Relaxed surfaces of KTaSe2 (P63/mmc)

Miller indices refer to the conventional cell with roughly a = 3.6 Å, c = 16.2 Å. A slab's termination, or an adsorbate's site, needn't be the most stable one. Unless it was free, the lattice is the bulk crystal's, which may come from another functional.

A (0001) slab (4 K, 8 Se and 4 Ta atoms), relaxed in r2SCAN+rVV10:
16
Lattice="3.5634 0 0 0 6.172 0 0 0 31.7661" pbc="T T F"
K 0 6.146 7.897
Se 0 2.078 10.198
Se 1.782 5.125 10.225
Ta 0 0.016 11.824
Ta 1.782 3.069 11.827
Se 1.782 5.143 13.448
Se 0 2.058 13.46
K 1.782 3.091 15.887
K 0 6.167 15.879
Se 1.782 1.028 18.306
Se 0 4.115 18.318
Ta 0 0.017 19.939
Ta 1.782 3.07 19.942
Se 0 4.133 21.541
Se 1.782 1.008 21.568
K 1.782 3.112 23.869

A (0001) slab (2 K, 4 Se and 2 Ta atoms), relaxed in r2SCAN+rVV10 with the first 3 atoms held:
8
Lattice="3.5634 0 0 -1.7817 3.086 0 0 0 29.3395" pbc="T T F"
K 0 0 13.456
Se 0 2.057 15.883
Ta 0 0 17.508
Se 1.782 1.029 7.799
Ta 0 0 9.391
Se 1.782 1.029 11.035
Se 0 2.057 19.137
K 0 0 21.561

A (10-12) slab (8 K, 16 Se and 8 Ta atoms), relaxed in r2SCAN+rVV10 with the first 12 atoms held:
32
Lattice="3.5634 0 0 0 17.3416 0 0 0 27.0958" pbc="T T F"
Se 0 9.108 12.008
K 1.782 6.474 12.106
K 0 15.145 12.106
Se 0 3.84 12.204
Se 0 12.145 13.165
Ta 0 1.59 13.548
Ta 1.782 10.26 13.548
Se 1.782 17.046 13.931
Se 1.782 8.01 14.892
K 0 5.376 14.99
K 1.782 14.047 14.99
Se 1.782 2.742 15.088
K 0 8.13 8.174
Se 1.782 2.362 8.344
K 1.782 16.424 8.822
Se 1.782 5.801 9.07
Se 1.782 10.392 9.14
Ta 0 3.937 9.435
Se 1.782 13.361 10.279
Ta 0 11.422 10.697
Ta 1.782 2.369 10.987
Se 0 0.512 11.074
Se 1.782 11.338 16.021
Ta 0 9.481 16.108
Ta 1.782 0.428 16.399
Se 0 15.831 16.817
Ta 1.782 7.913 17.661
Se 0 1.458 17.956
Se 0 6.049 18.026
K 0 12.768 18.274
Se 0 9.487 18.752
K 1.782 3.719 18.921

A (10-10) slab (8 K, 16 Se and 8 Ta atoms), relaxed in r2SCAN+rVV10 with the first 12 atoms held:
32
Lattice="3.5634 0 0 0 16.2061 0 0 0 27.9041" pbc="T T F"
Se 0 2.427 11.895
Se 0 5.676 11.895
Se 1.782 10.53 12.923
Se 1.782 13.78 12.923
K 0 0 13.952
Ta 0 4.052 13.952
K 0 8.103 13.952
Ta 0 12.155 13.952
Se 1.782 2.427 14.981
Se 1.782 5.676 14.981
Se 0 10.53 16.009
Se 0 13.78 16.009
K 0 9.081 7.194
Se 1.782 6.676 8.016
Se 1.782 3.222 8.597
Ta 0 5.066 9.109
Se 0 10.591 9.838
Se 0 13.813 9.882
K 1.782 0.219 10.054
K 1.782 8.169 10.746
Ta 1.782 12.205 10.911
Ta 1.782 4.034 11.082
Ta 1.782 12.137 16.822
Ta 1.782 4.102 16.993
K 1.782 0.066 17.158
K 1.782 8.322 17.85
Se 0 5.71 18.022
Se 0 2.488 18.066
Ta 0 13.169 18.795
Se 1.782 11.325 19.307
Se 1.782 14.779 19.888
K 0 0.978 20.71
